Relaxed structures from a DFT study of the gas-phase reaction Hf(CH3O)3Cp + cyclo[OSiH2OSiH2OSiH2] → Hf(OSiH2OSiH2OSiH2(cyclo[CHCHCHCHCH]))(CH3O)3; second reactant: a molecular model of a siloxane ring of three Si, surface modeled: silica

They can include metastable forms and fragments. Learned potentials proposed many of the starting structures.

A free molecule (8 C, 20 H, 1 Hf, 6 O and 3 Si atoms, singlet), relaxed in ωB97X-D3(BJ):
38
pbc="F F F"
Hf 0.837 1.074 1.334
C -0.918 2.763 -0.714
H -0.596 3.684 -0.196
H -2.015 2.671 -0.605
H -0.691 2.879 -1.789
O -0.277 1.631 -0.196
C -0.935 -0.483 3.582
H -1.74 0.078 4.09
H -0.381 -1.055 4.347
H -1.411 -1.208 2.894
O -0.084 0.383 2.899
C 1.849 3.934 2.63
H 2.951 4.003 2.656
H 1.461 4.846 2.142
H 1.48 3.917 3.671
O 1.443 2.794 1.94
O 2.554 0.172 0.838
Si 3.283 -0.96 -0.048
H 3.517 -0.506 -1.442
H 4.554 -1.404 0.573
O 2.26 -2.267 -0.125
Si 0.864 -2.364 0.705
H 1.112 -2.386 2.163
H 0.103 -3.542 0.248
O -0.047 -0.993 0.416
Si -1.428 -0.867 -0.543
H -2.359 0.091 0.086
H -2.034 -2.22 -0.518
C -0.993 -0.506 -2.342
H -0.521 0.482 -2.395
C -0.185 -1.691 -2.743
H 0.854 -1.856 -2.45
C -0.975 -2.536 -3.461
H -0.683 -3.516 -3.844
C -2.287 -1.93 -3.634
H -3.123 -2.39 -4.166
C -2.301 -0.712 -3.024
H -3.138 -0.012 -2.98

The reactants' complex (8 C, 20 H, 1 Hf, 6 O and 3 Si atoms, singlet), relaxed in ωB97X-D3(BJ):
38
pbc="F F F"
Hf 0.504 0.499 -0.174
C 1.306 0.71 2.906
H 1.589 -0.034 3.672
H 0.591 1.419 3.361
H 2.211 1.262 2.605
O 0.734 0.058 1.803
C 3.412 1.826 -0.844
H 3.962 1.407 -1.705
H 3.068 2.842 -1.118
H 4.12 1.92 -0.002
O 2.34 1.006 -0.497
C 0.775 -0.949 -3.002
H -0.031 -0.531 -3.632
H 0.955 -1.992 -3.316
H 1.697 -0.368 -3.169
O 0.417 -0.921 -1.644
C -0.028 2.936 -0.117
H 0.743 3.612 0.254
C -0.19 2.517 -1.466
H 0.435 2.816 -2.308
C -1.292 1.628 -1.518
H -1.665 1.113 -2.403
C -1.805 1.488 -0.203
H -2.64 0.853 0.095
C -1.029 2.303 0.66
H -1.166 2.4 1.737
O -1.988 -2.551 2.269
Si -0.792 -1.4 2.126
H 0.325 -2.067 2.826
H -1.463 -0.241 2.756
O -0.679 -1.291 0.427
Si -1.023 -2.265 -0.935
H 0.005 -3.245 -1.35
H -1.866 -1.602 -1.957
O -2.15 -3.297 -0.261
Si -2.728 -3.568 1.234
H -2.46 -4.973 1.631
H -4.193 -3.319 1.259
